Relaxed crystal structures

Rh9H (I4/mmm), relaxed in r2SCAN:
{"group": "I4/mmm", "cell": {"a": 8.108, "c": 3.832}, "sites": [["Rh", "2a", 0, 0, 0], ["Rh", "8h", 0.3297, 0.3297, 0], ["Rh", "8i", 0.3354, 0, 0], ["H", "2b", 0, 0, 0.5]]}

KRh2S2 (I4/mmm), relaxed in r2SCAN:
{"group": "I4/mmm", "cell": {"a": 3.991, "c": 12.501}, "sites": [["K", "2a", 0, 0, 0], ["Rh", "4d", 0, 0.5, 0.25], ["S", "4e", 0, 0, 0.3513]]}

Rh13Cu2 (I4/mmm), relaxed in r2SCAN:
{"group": "I4/mmm", "cell": {"a": 2.688, "c": 55.863}, "sites": [["Rh", "2a", 0, 0, 0], ["Rh", "4e", 0, 0, 0.4659], ["Rh", "4e", 0, 0, 0.068], ["Rh", "4e", 0, 0, 0.398], ["Rh", "4e", 0, 0, 0.1362], ["Rh", "4e", 0, 0, 0.3297], ["Rh", "4e", 0, 0, 0.2036], ["Cu", "4e", 0, 0, 0.2643]]}

LiRh8 (I4/mmm), relaxed in r2SCAN:
{"group": "I4/mmm", "cell": {"a": 2.684, "c": 34.14}, "sites": [["Li", "2a", 0, 0, 0], ["Rh", "4e", 0, 0, 0.4437], ["Rh", "4e", 0, 0, 0.1103], ["Rh", "4e", 0, 0, 0.3337], ["Rh", "4e", 0, 0, 0.2222]]}

LiRh8 (P-3m1), no spin, relaxed in r2SCAN:
{"group": "P-3m1", "cell": {"a": 2.683, "c": 19.753}, "sites": [["Li", "1a", 0, 0, 0], ["Rh", "2d", "1/3", "2/3", 0.1119], ["Rh", "2d", "1/3", "2/3", 0.7779], ["Rh", "2c", 0, 0, 0.333], ["Rh", "2d", "1/3", "2/3", 0.4443]]}

RuRh8 (I4/mmm), relaxed in r2SCAN:
{"group": "I4/mmm", "cell": {"a": 2.684, "c": 34.223}, "sites": [["Ru", "2a", 0, 0, 0], ["Rh", "4e", 0, 0, 0.4454], ["Rh", "4e", 0, 0, 0.1113], ["Rh", "4e", 0, 0, 0.3334], ["Rh", "4e", 0, 0, 0.2222]]}

RuRh8 (Immm), no spin, relaxed in r2SCAN:
{"group": "Immm", "cell": {"a": 2.685, "b": 8.056, "c": 11.395}, "sites": [["Ru", "2a", 0, 0, 0], ["Rh", "4g", 0, 0.3313, 0], ["Rh", "4i", 0, 0, 0.3339], ["Rh", "8l", 0, 0.3357, 0.3352]]}
